Relaxed point defects in Sr3P2H4 (R-3m)

Each is one defect in a periodic cell, named by the atoms that it adds and removes. Nearby atoms may have rearranged, and its site needn't be the most stable one. Unless it was free, the lattice is the bulk crystal's, which may come from another functional.

One Sr vacancy (H28P14Sr20, charge -2), relaxed in r2SCAN+rVV10:
62
Lattice="-9.0851 -7.8679 0 2.2713 -11.8019 0 -2.2713 -6.5566 9.9307" pbc="T T T"
Sr -6.811 -19.667 0.04
P -6.812 -17.013 1.631
P -0.026 -13.139 1.641
P -2.202 -9.192 1.627
P -4.583 -5.299 1.637
P -0.025 -5.187 1.642
P -4.54 -13.112 1.703
P -6.785 -9.197 1.657
H -2.286 -17.106 3.075
H -6.836 -16.972 3.066
H -9.133 -13.079 3.08
H -4.545 -13.111 3.138
H -0.067 -13.141 3.074
H -6.74 -9.2 3.093
H -2.211 -9.167 3.064
Sr -4.595 -18.361 3.333
Sr -2.303 -14.472 3.32
Sr -6.833 -14.373 3.329
Sr -4.474 -10.498 3.325
Sr 0.031 -10.517 3.348
Sr -9.077 -10.444 3.348
Sr -2.274 -6.569 3.323
H -6.829 -19.654 4.045
H -0.18 -15.755 4.113
H -4.695 -15.692 4.114
H -8.994 -15.595 4.102
H -2.22 -11.955 4.101
H -6.675 -11.726 4.108
H -4.403 -8.015 4.105
H -3.791 -17.972 5.572
H -9.112 -11.28 5.585
H -0.738 -10.03 5.566
H -2.381 -14.464 5.767
H -6.837 -14.308 5.77
H -4.449 -10.54 5.764
H -2.259 -6.549 5.773
Sr -4.533 -15.756 6.574
Sr -0.017 -15.754 6.59
Sr -9.091 -15.696 6.582
Sr -6.832 -11.792 6.573
Sr -2.265 -11.783 6.571
Sr -4.493 -7.888 6.579
H -2.346 -17.116 6.943
H -4.543 -13.12 6.867
H -9.094 -13.033 6.947
H -2.154 -9.227 6.958
H -8.372 -20.573 7.091
H -5.27 -20.641 7.087
H -6.804 -17.867 7.095
P -9.121 -20.993 8.233
P -4.495 -20.996 8.232
P -6.813 -17.004 8.235
P -4.544 -13.115 8.302
P -2.258 -17.04 8.37
P -9.089 -13.115 8.377
P -2.274 -9.161 8.385
Sr -6.814 -22.216 9.891
Sr -9.024 -18.383 9.897
Sr -4.595 -18.397 9.892
Sr -6.798 -14.494 9.897
Sr -2.219 -14.374 9.889
Sr -4.606 -10.476 9.892

One interstitial Sr atom (H28P14Sr22, charge +2), loosely relaxed in r2SCAN+rVV10:
64
Lattice="-9.0851 -7.8679 0 2.2713 -11.8019 0 -2.2713 -6.5566 9.9307" pbc="T T T"
Sr -6.789 -11.821 0.042
Sr -9.054 -7.897 0.035
P -6.873 -17.058 1.602
P -4.563 -13.234 1.647
P -0.009 -13.123 1.649
P -2.328 -9.237 1.629
P -4.552 -5.309 1.597
P -0.021 -5.271 1.616
P -6.831 -9.221 1.822
H -5.714 -8.587 2.464
H -6.933 -17.076 3.041
H -2.252 -17.067 3.035
H -4.598 -13.288 3.083
H -9.091 -13.185 3.056
H -0.04 -13.085 3.087
H -2.339 -9.179 3.069
Sr -4.609 -18.129 3.237
Sr -4.376 -10.741 3.245
Sr -6.871 -14.5 3.298
Sr -2.271 -14.484 3.339
Sr -9.296 -10.631 3.268
Sr -0.074 -10.493 3.303
Sr -2.27 -6.589 3.285
H -0.016 -7.915 4.111
H -6.69 -19.81 4.247
H -4.577 -15.767 4.164
H -2.285 -11.891 4.161
H -6.799 -11.666 4.238
H -4.732 -7.963 4.226
H -2.316 -3.987 4.163
Sr -6.825 -9.202 4.958
H -4.598 -18.583 5.692
H -8.941 -10.441 5.688
H -4.673 -10.409 5.673
H -6.856 -14.465 5.767
H -2.319 -14.471 5.817
H -0.068 -10.53 5.766
H -2.26 -6.62 5.764
Sr -9.073 -15.769 6.586
Sr -0.094 -15.797 6.632
Sr -4.554 -15.732 6.631
Sr -2.296 -11.862 6.636
Sr -7.098 -19.636 6.678
Sr -6.869 -12.046 6.66
Sr -4.278 -7.856 6.69
H -6.765 -17.095 6.833
H -9.202 -13.148 6.835
H -2.364 -17.11 6.863
H -0.099 -13.221 6.877
H -4.548 -13.138 6.87
H -2.129 -9.286 6.918
H -4.563 -19.724 7.488
P -4.557 -21.018 8.102
P -9.165 -21.038 8.317
P -6.803 -17.091 8.272
P -2.303 -17.111 8.303
P -9.14 -13.138 8.272
P -4.603 -13.129 8.309
P -2.236 -9.25 8.351
Sr -6.826 -22.302 9.879
Sr -4.558 -18.469 9.923
Sr -6.897 -14.508 9.924
Sr -2.345 -14.468 9.929
Sr -4.588 -10.485 9.911

One interstitial P atom (H28P15Sr21, charge +1), loosely relaxed in r2SCAN+rVV10:
64
Lattice="-9.0851 -7.8679 0 2.2713 -11.8019 0 -2.2713 -6.5566 9.9307" pbc="T T T"
Sr -4.516 -15.788 -0.001
P -0.11 -13.161 1.51
P -2.161 -9.19 1.477
P -6.751 -17.214 1.559
P -4.556 -5.345 1.619
P -4.576 -13.11 1.72
P 0.052 -5.252 1.74
P -6.797 -9.408 1.893
H -8.134 -8.872 1.905
H -0.343 -13.024 2.919
H -1.951 -9.04 2.889
H -6.75 -17.242 2.995
H -2.287 -17.153 3.054
Sr -6.813 -14.7 3.222
H -8.963 -13.151 3.182
H -4.689 -13.087 3.159
Sr -2.353 -14.545 3.318
Sr 0.081 -10.567 3.286
Sr -2.263 -6.57 3.307
Sr -4.496 -18.506 3.361
Sr -9.576 -10.52 3.377
Sr -3.921 -10.55 3.39
P -6.748 -10.127 3.927
H -6.969 -19.748 4.091
H -4.599 -15.869 4.117
H -0.194 -15.805 4.149
H -2.028 -11.955 4.145
H 0.073 -8.035 4.096
H -4.311 -7.863 4.086
H -6.411 -8.958 4.682
H -6.867 -14.248 5.623
H -7.047 -22.482 5.827
H -4.544 -18.504 5.775
H -9.101 -18.397 5.778
H -2.35 -14.467 5.783
H -4.078 -10.456 5.778
H -2.178 -6.608 5.784
Sr -6.78 -19.764 6.549
Sr -4.515 -7.996 6.547
Sr -9.14 -15.832 6.576
Sr -4.554 -15.752 6.585
Sr -0.048 -15.82 6.621
Sr -6.939 -11.876 6.627
Sr -2.189 -11.89 6.625
H -6.852 -17.121 6.788
H -2.309 -17.135 6.764
H -4.556 -13.055 6.815
H -6.835 -9.274 6.823
H -9.156 -13.265 6.903
H 0.073 -13.202 6.853
H -2.3 -9.327 6.921
P -6.83 -17.092 8.226
P -2.329 -17.107 8.202
P -4.582 -13.163 8.248
P -4.526 -21.082 8.256
P -9.036 -21.042 8.287
P -9.115 -13.184 8.336
P -2.257 -9.256 8.35
Sr -4.586 -18.422 9.823
Sr -2.398 -6.609 9.782
Sr -9.075 -18.449 9.907
Sr -6.813 -14.494 9.891
Sr -2.226 -14.445 9.853
Sr -4.551 -10.586 9.91

One interstitial P atom (H28P15Sr21, charge +3), loosely relaxed in r2SCAN+rVV10:
64
Lattice="-9.0851 -7.8679 0 2.2713 -11.8019 0 -2.2713 -6.5566 9.9307" pbc="T T T"
Sr -2.241 -3.986 0.008
P -6.767 -17.085 1.456
P -2.212 -9.12 1.463
P -4.517 -5.438 1.547
P -0.232 -13.084 1.621
P -6.964 -9.174 1.583
P 0.11 -5.18 1.697
P -4.513 -13.026 1.783
H -6.777 -17.131 2.892
H -2.152 -9.174 2.902
Sr -4.538 -9.901 3.018
H -7.006 -9.257 3.026
H -4.52 -5.575 2.98
H -8.925 -13.03 3.14
H -0.298 -12.998 3.063
Sr 0.068 -10.393 3.128
Sr -2.234 -14.807 3.249
Sr -6.837 -14.662 3.224
Sr -9.357 -10.371 3.205
Sr -4.596 -18.368 3.261
Sr -2.147 -6.545 3.268
P -4.385 -12.668 3.867
H -8.984 -15.803 4.047
H -4.564 -15.861 4.058
H -2.25 -3.961 4.08
H -7.013 -19.55 4.165
H -2.973 -12.568 4.191
H -4.581 -7.833 4.192
H -4.521 -13.942 4.513
H -1.304 -10.335 5.111
H -8.689 -10.525 5.53
H -6.879 -14.276 5.64
H -4.516 -18.395 5.743
H -2.163 -14.418 5.685
H -2.294 -6.516 5.734
H -4.615 -10.628 5.82
Sr -9.261 -15.736 6.501
Sr -6.562 -19.768 6.576
H -6.924 -17.11 6.63
Sr -4.609 -15.738 6.553
Sr -0.048 -15.74 6.568
Sr -6.931 -11.942 6.647
H -4.66 -10.361 6.562
Sr -4.515 -7.637 6.627
H -8.897 -20.926 6.747
Sr -2.184 -11.942 6.68
H -2.336 -16.907 6.812
H -9.187 -13.162 6.802
H -4.531 -13.068 6.784
H -6.698 -9.302 6.808
H -2.335 -9.329 6.799
P -6.922 -17.092 8.072
P -8.945 -20.956 8.19
P -4.394 -21.043 8.246
P -9.177 -13.13 8.241
P -4.568 -13.108 8.221
P -2.332 -9.245 8.233
P -2.335 -16.939 8.251
Sr -6.873 -14.477 9.737
Sr -0.125 -18.392 9.83
Sr -4.616 -18.33 9.812
Sr -2.21 -14.338 9.839
Sr -6.734 -22.305 9.882
Sr -9.077 -18.348 9.873

One interstitial P atom (H28P15Sr21, charge +5), loosely relaxed in r2SCAN+rVV10:
64
Lattice="-9.0851 -7.8679 0 2.2713 -11.8019 0 -2.2713 -6.5566 9.9307" pbc="T T T"
P -6.717 -17.303 1.637
P -0.223 -13.13 1.589
P -2.189 -9.032 1.626
P -5.073 -12.887 1.743
P -6.817 -9.762 1.746
P -4.542 -5.24 1.662
P -8.601 -12.875 1.806
P -6.815 -11.819 2.646
H -4.106 -12.551 2.757
H -7.52 -9.115 2.823
H -8.861 -13.647 2.99
H -0.363 -13.022 3.019
H -6.776 -17.431 3.072
H -2.289 -17.05 3.101
H -2.046 -9.004 3.061
Sr -0.038 -10.522 3.244
Sr -4.433 -18.391 3.414
Sr -2.394 -14.517 3.411
Sr -9.625 -10.379 3.416
Sr -2.339 -6.509 3.409
Sr -6.697 -14.939 3.503
Sr -4.22 -10.173 3.51
H -2.422 -11.884 4.03
H 0.007 -7.667 4.068
H -6.774 -19.921 4.16
H -4.492 -15.868 4.169
H -4.541 -7.819 4.177
H -0.03 -15.727 4.252
H -7.273 -10.486 4.671
H -7.484 -9.915 5.166
H -9.094 -18.306 5.72
H -4.596 -18.341 5.829
H -2.334 -14.506 5.828
H -6.639 -14.28 5.801
H -4.652 -10.628 5.816
H -2.397 -6.578 5.825
Sr -9.239 -15.686 6.548
Sr -2.27 -11.909 6.536
Sr -6.79 -19.422 6.594
H 0.15 -13.319 6.618
Sr -0.239 -15.953 6.702
Sr -4.501 -15.71 6.681
H -2.482 -9.252 6.722
Sr -4.69 -7.873 6.681
H -6.845 -16.77 6.794
H -9.072 -13.071 6.785
Sr -6.604 -11.948 6.786
H -4.765 -21.032 6.9
H -2.426 -17.152 6.964
H -4.397 -13.155 7.024
P -8.987 -21.092 8.058
P -6.876 -16.909 8.224
P -9.12 -13.084 8.23
P -2.386 -9.234 8.155
P -4.647 -21 8.331
P -2.374 -17.119 8.402
P -4.452 -13.17 8.459
Sr -9.147 -18.414 9.342
Sr -2.335 -6.697 9.828
Sr -6.859 -22.365 9.876
Sr -4.704 -18.285 9.898
Sr -2.113 -14.467 9.905
Sr -6.822 -14.399 9.923
Sr -4.608 -10.471 9.865

One interstitial P atom (H28P15Sr21, charge -1), loosely relaxed in r2SCAN+rVV10:
64
Lattice="-9.0851 -7.8679 0 2.2713 -11.8019 0 -2.2713 -6.5566 9.9307" pbc="T T T"
Sr -4.605 -15.683 0.041
P -2.306 -9.127 1.446
P -6.912 -17.138 1.53
P -0.154 -13.075 1.451
P -6.929 -9.21 1.626
P -4.619 -5.259 1.614
P -0.021 -5.179 1.676
P -4.592 -13.07 1.888
H -0.244 -12.977 2.891
H -2.221 -9.161 2.881
H -6.926 -17.187 2.964
H -2.318 -17.138 3.046
H -9.102 -13.037 3.117
H -6.968 -9.312 3.061
Sr -9.44 -10.311 3.239
Sr -4.638 -18.406 3.297
Sr -6.948 -14.644 3.257
Sr -2.188 -14.49 3.33
Sr -4.498 -10.078 3.291
Sr -2.299 -6.577 3.276
Sr -0.125 -10.512 3.376
H -0.087 -7.953 4.026
H -2.296 -3.986 4.047
H -6.872 -19.642 4.059
P -4.663 -12.851 4.116
H -4.54 -7.657 4.054
H -4.904 -16.016 4.173
H -4.7 -14.241 4.478
H -0.626 -12.799 4.635
H -2.402 -10.019 4.707
H -5.724 -9.882 5.35
H -7.329 -14.256 5.648
H -9.044 -10.625 5.625
H -2.3 -6.505 5.743
H -4.618 -18.427 5.769
H -8.939 -18.261 5.82
H -2.345 -14.78 5.753
Sr -2.168 -11.873 6.386
Sr -6.871 -19.662 6.538
Sr -9.266 -15.764 6.517
Sr -0.063 -15.733 6.524
Sr -6.908 -11.797 6.487
Sr -4.676 -7.879 6.528
Sr -4.565 -15.788 6.577
H -4.548 -13.062 6.72
H -2.299 -17.054 6.809
H -6.964 -17.039 6.793
H 0.01 -13.125 6.828
H -2.393 -9.332 6.784
H -9.088 -13.161 6.87
H -6.855 -9.266 6.878
P -2.354 -17.076 8.243
P -6.892 -16.993 8.224
P -4.601 -13.079 8.154
P -2.378 -9.254 8.22
P -9.11 -20.99 8.263
P -4.645 -20.989 8.311
P -9.193 -13.062 8.295
Sr -6.905 -14.387 9.832
Sr -2.312 -14.4 9.842
Sr -2.368 -6.602 9.824
Sr -9.115 -18.374 9.921
Sr -4.695 -18.363 9.872
Sr -4.621 -10.511 9.873

One interstitial P atom (H28P15Sr21, charge -3), loosely relaxed in r2SCAN+rVV10:
64
Lattice="-9.0851 -7.8679 0 2.2713 -11.8019 0 -2.2713 -6.5566 9.9307" pbc="T T T"
Sr -4.541 -15.761 0.07
Sr -2.305 -11.826 0.072
Sr -2.28 -3.938 0.061
P -6.827 -9.196 1.409
P -6.865 -17.101 1.586
P -2.281 -9.155 1.573
P 0.025 -5.294 1.566
P -4.623 -13.103 1.728
P 0.046 -13.086 1.717
P -4.54 -5.336 1.719
H -6.84 -9.175 2.928
H -6.846 -17.21 3.022
H -8.93 -13.077 2.997
H -2.422 -9.081 3.005
H -2.318 -17.183 3.156
H 0.144 -13.093 3.153
H -4.634 -13.016 3.165
Sr -2.279 -14.434 3.343
Sr -4.635 -18.357 3.373
Sr -6.867 -14.537 3.407
Sr -9.04 -10.593 3.368
Sr -4.519 -10.411 3.362
Sr -0.078 -10.42 3.393
Sr -2.181 -6.57 3.404
H -4.621 -15.617 4.056
H -2.128 -11.791 4.063
H -0.02 -7.881 4.134
H -2.29 -4.094 4.063
H -8.135 -12.549 4.65
H -3.239 -8.684 4.676
H -6.692 -17.988 4.783
P -6.841 -9.175 4.961
H -8.148 -21.488 5.242
H -3.188 -17.621 5.258
H -4.589 -12.012 5.254
H -2.284 -14.444 5.788
H -0.141 -10.536 5.848
H -6.731 -14.555 5.86
H -2.263 -6.432 5.864
Sr -0.126 -15.753 6.517
Sr -4.525 -15.686 6.515
Sr -2.227 -11.906 6.513
Sr -6.866 -19.755 6.559
Sr -9.079 -15.759 6.586
Sr -6.723 -11.806 6.555
Sr -4.606 -7.793 6.566
H -6.736 -17.191 6.785
H -9.05 -12.989 6.758
H -2.426 -9.223 6.764
H -8.947 -21.114 6.919
H -2.436 -17.11 6.927
H -4.516 -12.979 6.916
H -6.825 -9.191 6.988
P -6.765 -17.089 8.223
P -9.106 -13.049 8.194
P -2.332 -9.236 8.199
P -4.512 -13.111 8.348
P -9.096 -21.033 8.35
P -2.322 -17.036 8.36
P -4.553 -20.995 8.512
Sr -9.081 -18.366 9.869
Sr -6.838 -14.432 9.861
Sr -2.279 -14.443 9.926
Sr -2.281 -6.589 9.856

One interstitial P atom (H28P15Sr21, charge +4, atomic moments summing to 0.5 μB), loosely relaxed in r2SCAN+rVV10:
64
Lattice="-9.0851 -7.8679 0 2.2713 -11.8019 0 -2.2713 -6.5566 9.9307" pbc="T T T"
P -6.778 -17.262 1.625
P -0.218 -13.105 1.554
P -6.892 -9.31 1.594
P -2.238 -9.027 1.616
P -4.517 -5.2 1.658
P -5.019 -13.097 1.829
P -8.568 -13.035 1.864
H -8.865 -14.101 2.796
H -4.032 -12.609 2.756
P -6.783 -12.197 2.851
H -6.817 -17.54 3.036
H -0.265 -13.072 2.992
H -7.017 -9.133 3.009
H -2.292 -17.031 3.095
H -2.156 -9.035 3.057
Sr -9.422 -10.313 3.204
Sr -4.442 -18.384 3.347
Sr -0.106 -10.53 3.262
Sr -2.349 -14.49 3.407
Sr -4.405 -10.188 3.353
Sr -2.314 -6.487 3.399
Sr -6.69 -15.074 3.623
H -2.445 -11.837 4.013
H -4.559 -7.822 4.14
H -0.024 -7.752 4.101
H -6.962 -19.889 4.23
H -4.444 -15.897 4.213
H 0.085 -15.626 4.227
H -7.295 -10.48 4.685
H -7.568 -9.934 5.173
H -4.697 -10.566 5.73
H -0.058 -10.406 5.735
H -4.639 -18.374 5.786
H -2.322 -14.458 5.832
H -2.414 -6.538 5.818
H -6.687 -14.393 5.907
Sr -2.254 -11.838 6.546
Sr -6.849 -19.408 6.632
Sr -9.237 -15.677 6.59
Sr -4.681 -7.876 6.638
H -8.922 -21.109 6.712
Sr -0.235 -15.863 6.683
Sr -4.509 -15.712 6.701
H -9.09 -13.01 6.73
Sr -6.611 -11.972 6.715
H -6.863 -16.801 6.832
H -2.415 -9.223 6.765
H -4.774 -21.011 6.862
H -2.413 -17.133 6.921
H -4.368 -13.147 6.991
P -9.03 -21.014 8.149
P -9.131 -13.037 8.175
P -2.374 -9.202 8.2
P -4.654 -21.005 8.293
P -6.884 -16.896 8.265
P -2.388 -17.094 8.359
P -4.462 -13.135 8.425
Sr -9.128 -18.321 9.579
Sr -2.344 -6.616 9.804
Sr -6.867 -22.346 9.888
Sr -4.7 -18.291 9.888
Sr -2.145 -14.451 9.907
Sr -6.849 -14.345 9.906
Sr -4.61 -10.453 9.855

One interstitial P atom (H28P15Sr21, charge -2, atomic moments summing to 0.5 μB), relaxed in r2SCAN+rVV10:
64
Lattice="-9.0851 -7.8679 0 2.2713 -11.8019 0 -2.2713 -6.5566 9.9307" pbc="T T T"
Sr -4.548 -15.761 0.041
Sr -2.277 -3.939 0.041
Sr -2.289 -11.817 0.052
P -6.855 -17.095 1.585
P -6.825 -9.196 1.567
P -2.275 -9.167 1.571
P 0.015 -5.289 1.567
P -4.607 -13.113 1.694
P 0.034 -13.093 1.693
P -4.54 -5.316 1.687
H -6.859 -17.197 3.02
H -8.944 -13.092 2.998
H -2.399 -9.074 3.002
H -2.298 -17.129 3.124
H -4.601 -13.062 3.132
H 0.073 -13.113 3.131
H -6.875 -9.14 3.077
Sr -2.284 -14.441 3.346
Sr -4.62 -18.247 3.382
Sr -6.867 -14.536 3.401
Sr -9.143 -10.637 3.376
Sr -4.423 -10.481 3.374
Sr -0.075 -10.413 3.382
Sr -2.179 -6.567 3.398
H -4.624 -15.633 4.057
H -2.145 -11.78 4.066
H -0.014 -7.881 4.128
H -2.299 -4.083 4.063
H -8.194 -12.563 4.671
H -3.222 -8.695 4.673
H -6.695 -17.971 4.778
P -6.83 -9.175 4.962
H -8.166 -21.471 5.24
H -3.128 -17.611 5.236
H -4.615 -12.085 5.227
H -2.283 -14.439 5.796
H -0.132 -10.542 5.849
H -6.734 -14.547 5.864
H -2.253 -6.437 5.868
Sr -6.959 -19.689 6.55
Sr -0.122 -15.753 6.53
Sr -4.516 -15.673 6.524
Sr -6.739 -11.924 6.545
Sr -2.223 -11.909 6.533
Sr -9.08 -15.749 6.581
Sr -4.502 -7.751 6.551
H -6.775 -17.133 6.815
H -9.07 -13.05 6.792
H -6.796 -9.225 6.848
H -2.355 -9.206 6.786
H -8.969 -21.115 6.923
H -2.426 -17.097 6.927
H -4.508 -12.998 6.914
P -9.105 -13.068 8.23
P -2.319 -9.23 8.224
P -6.779 -17.075 8.253
P -4.519 -13.111 8.347
P -9.099 -21.02 8.354
P -4.551 -20.989 8.36
P -2.311 -17.038 8.36
Sr -9.088 -18.373 9.882
Sr -6.828 -14.426 9.88
Sr -2.281 -14.444 9.926
Sr -2.282 -6.581 9.881

One interstitial H atom (H29P14Sr21, charge -1), loosely relaxed in r2SCAN+rVV10:
64
Lattice="-9.0851 -7.8679 0 2.2713 -11.8019 0 -2.2713 -6.5566 9.9307" pbc="T T T"
Sr -4.544 -15.739 0.034
Sr -2.265 -11.812 0.012
Sr -4.554 -7.875 0.011
Sr -0.001 -7.86 0.01
Sr -6.821 -19.656 0.075
Sr -6.801 -11.806 0.074
Sr -2.282 -3.949 0.075
P -2.27 -9.188 1.602
P -6.83 -17.045 1.688
P -4.534 -13.111 1.689
P -0.005 -13.102 1.717
P -6.793 -9.192 1.713
P -4.544 -5.269 1.684
P -0.017 -5.268 1.714
H -2.276 -9.18 3.04
H -6.842 -17.053 3.123
H -2.262 -17.068 3.12
H -9.123 -13.158 3.15
H -4.538 -13.093 3.125
H -6.764 -9.19 3.148
H -0.017 -13.066 3.153
Sr -4.555 -18.367 3.372
Sr -6.812 -14.421 3.371
Sr -2.266 -14.439 3.369
Sr -9.083 -10.498 3.377
Sr -4.433 -10.44 3.425
Sr -0.108 -10.426 3.422
Sr -2.283 -6.68 3.426
H -9.008 -15.703 4.146
H -2.27 -11.883 4.144
H -4.619 -7.826 4.149
H -6.76 -19.71 4.181
H -4.534 -15.739 4.17
H -6.853 -11.827 4.183
H -2.268 -3.913 4.185
H -2.27 -9.188 5.218
H -6.826 -22.295 5.849
H -4.594 -18.321 5.832
H -2.282 -14.451 5.828
H -6.777 -14.409 5.824
H -8.961 -18.43 5.853
H -4.67 -10.558 5.856
H -2.286 -6.428 5.86
Sr -6.793 -19.664 6.643
Sr -9.257 -15.833 6.587
Sr -4.549 -15.733 6.636
Sr -0.018 -15.723 6.648
Sr -6.819 -11.825 6.649
Sr -2.268 -11.611 6.589
Sr -4.374 -7.972 6.583
H -2.271 -17.124 6.882
H -6.88 -17.023 6.885
H -9.105 -13.171 6.891
H -4.48 -13.076 6.887
H -0.031 -13.075 6.894
H -6.756 -9.176 6.893
P -9.09 -20.958 8.329
P -4.522 -20.987 8.328
P -2.271 -17.066 8.316
P -6.836 -17.041 8.319
P -9.103 -13.128 8.326
P -4.529 -13.098 8.321
P -2.275 -9.176 8.401
H -2.28 -9.17 9.813

Sr in place of one P atom (H28P13Sr22, charge +3), loosely relaxed in r2SCAN+rVV10:
63
Lattice="-9.0851 -7.8679 0 2.2713 -11.8019 0 -2.2713 -6.5566 9.9307" pbc="T T T"
Sr -4.51 -7.882 0.074
Sr 0 -7.838 0.071
Sr -2.299 -3.952 0.073
Sr -4.563 -13.113 0.274
P -6.791 -17.002 1.673
P -0.049 -13.118 1.669
P -2.331 -9.259 1.695
P -6.778 -9.233 1.666
P 0.11 -5.261 1.682
P -4.578 -5.159 1.696
H -4.538 -13.111 2.625
H -6.794 -17.121 3.103
H -2.319 -17.032 3.129
H -9.041 -13.075 3.114
H 0.058 -13.064 3.098
H -6.884 -9.166 3.095
H -2.254 -9.217 3.127
Sr -2.263 -6.557 3.317
Sr -4.532 -18.366 3.364
Sr -9.085 -10.5 3.367
Sr -0.004 -10.485 3.364
Sr -6.741 -14.425 3.462
Sr -2.303 -14.363 3.46
Sr -4.574 -10.555 3.459
H -6.808 -19.676 4.093
H -4.601 -7.852 4.1
H 0 -7.923 4.101
H -2.209 -3.902 4.094
H -4.466 -15.679 4.22
H -6.806 -11.894 4.23
H -2.347 -11.775 4.222
H -2.288 -6.542 5.739
H -6.782 -22.2 5.873
H -9.028 -18.425 5.869
H -4.647 -18.366 5.87
H -6.807 -14.691 5.87
H -2.066 -14.302 5.87
H -4.751 -10.383 5.876
Sr -6.823 -19.665 6.508
Sr -9.099 -15.853 6.527
Sr 0.109 -15.696 6.522
Sr -4.648 -7.79 6.528
H -2.172 -16.925 6.707
Sr -4.594 -15.726 6.666
H -9.017 -13.255 6.702
Sr -2.26 -11.853 6.663
Sr -6.778 -11.747 6.674
H -2.432 -9.155 6.694
H -4.545 -13.116 6.881
H -8.894 -20.913 7.138
H -4.738 -20.857 7.16
H -6.816 -17.257 7.153
P -2.084 -16.885 8.137
P -9.034 -13.354 8.131
P -2.517 -9.091 8.123
P -4.543 -13.111 8.323
P -9.008 -20.908 8.567
P -4.65 -20.935 8.589
P -6.806 -17.149 8.582
Sr -6.829 -22.876 9.787
Sr -9.591 -18.05 9.768
Sr -4.036 -18.077 9.788
Sr -2.27 -6.557 9.904

Sr in place of one H atom (H27P14Sr22, charge +1), relaxed in r2SCAN+rVV10:
63
Lattice="-9.0851 -7.8679 0 2.2713 -11.8019 0 -2.2713 -6.5566 9.9307" pbc="T T T"
Sr -4.528 -15.638 0.05
Sr -6.738 -11.861 0.046
Sr -2.364 -11.842 0.05
P -6.809 -17.082 1.625
P 0.029 -13.096 1.622
P -6.846 -9.167 1.623
P -2.226 -9.157 1.629
P -4.54 -5.302 1.627
P -0.049 -5.222 1.624
P -4.546 -13.112 1.754
H -6.792 -17.086 3.065
H -2.305 -17.091 3.066
H -9.116 -13.061 3.064
H 0.024 -13.074 3.061
H -6.862 -9.173 3.062
H -2.217 -9.184 3.069
Sr -7.005 -14.521 3.181
Sr -2.088 -14.54 3.184
Sr -4.538 -10.282 3.18
Sr -4.552 -18.368 3.316
Sr -9.088 -10.478 3.316
Sr 0.015 -10.498 3.315
Sr -2.272 -6.561 3.318
H -6.812 -19.674 4.144
H -4.53 -15.629 4.218
H -6.714 -11.865 4.224
H -2.356 -11.874 4.221
H -4.543 -7.878 4.167
H 0.009 -7.866 4.166
H -2.273 -3.926 4.169
Sr -4.539 -13.118 4.618
H -6.526 -14.257 5.659
H -2.567 -14.264 5.662
H -4.538 -10.824 5.656
H -4.525 -18.324 5.778
H -9.069 -10.527 5.779
H -0.043 -10.483 5.78
H -2.272 -6.553 5.795
Sr -6.813 -19.668 6.604
Sr -9.163 -15.777 6.635
Sr 0.076 -15.78 6.637
Sr -4.541 -7.777 6.635
Sr -4.547 -15.856 6.709
Sr -6.915 -11.737 6.711
Sr -2.164 -11.746 6.711
H -6.867 -17.014 6.806
H 0.001 -13.18 6.807
H -6.755 -9.152 6.805
H -2.226 -17 6.861
H -9.067 -13.175 6.862
H -2.335 -9.164 6.859
H -4.549 -13.114 6.978
P -9.065 -21.018 8.247
P -4.516 -20.942 8.245
P -6.857 -17.042 8.246
P -2.267 -17.036 8.301
P -9.08 -13.121 8.302
P -2.284 -9.175 8.299
P -4.541 -13.109 8.4
Sr -6.824 -14.437 9.913
Sr -2.255 -14.43 9.914
Sr -4.548 -10.473 9.912
Sr -2.272 -6.555 9.92

Sr in place of one H atom (H27P14Sr22, charge +3), relaxed in r2SCAN+rVV10:
63
Lattice="-9.0851 -7.8679 0 2.2713 -11.8019 0 -2.2713 -6.5566 9.9307" pbc="T T T"
Sr -4.56 -15.699 0.06
Sr -6.766 -11.799 0.061
Sr -2.291 -11.835 0.058
P -2.527 -9.117 1.513
P 0.073 -5.496 1.523
P -4.358 -5.064 1.52
P -4.537 -13.117 1.734
P -6.809 -17.198 1.848
P 0.126 -13.023 1.841
P -6.953 -9.108 1.841
H -1.922 -16.78 2.947
H -2.688 -8.998 2.939
H -9.03 -13.54 2.951
H -4.54 -13.112 3.171
Sr -4.018 -18.04 3.301
H -6.89 -17.089 3.287
H 0.085 -13.17 3.278
Sr -9.058 -11.095 3.292
Sr -0.547 -10.2 3.298
H -6.798 -9.057 3.277
Sr -2.267 -6.555 3.347
Sr -6.726 -14.495 3.361
Sr -2.25 -14.314 3.364
Sr -4.647 -10.53 3.366
Sr -6.82 -19.668 3.603
H -4.351 -15.735 4.207
H -6.89 -11.953 4.203
H -2.37 -11.644 4.209
H -0.199 -7.899 4.213
H -4.466 -7.692 4.209
H -2.142 -4.083 4.206
H -6.739 -21.498 5.269
H -8.445 -18.824 5.27
H -5.27 -18.697 5.26
H -6.8 -14.457 5.809
H -2.246 -14.385 5.815
H -4.58 -10.48 5.816
H -2.281 -6.548 5.86
Sr -0.204 -15.771 6.634
Sr -9.015 -15.533 6.636
Sr -4.398 -8.018 6.639
Sr -4.625 -15.651 6.668
Sr -2.296 -11.907 6.669
Sr -6.705 -11.755 6.668
H -2.399 -17.215 6.796
H -9.163 -12.91 6.787
H -2.048 -9.211 6.797
H -8.983 -21.04 6.93
H -4.535 -20.859 6.925
H -6.91 -17.101 6.923
H -4.544 -13.105 6.877
Sr -6.814 -19.667 6.99
P -2.385 -17.166 8.235
P -9.134 -12.944 8.227
P -2.098 -9.211 8.237
P -4.545 -13.103 8.319
P -9.135 -21.007 8.363
P -4.487 -21 8.359
P -6.809 -16.98 8.356
Sr -2.267 -6.547 9.829
Sr -2.312 -14.569 9.886
Sr -6.926 -14.312 9.884
Sr -4.391 -10.444 9.888
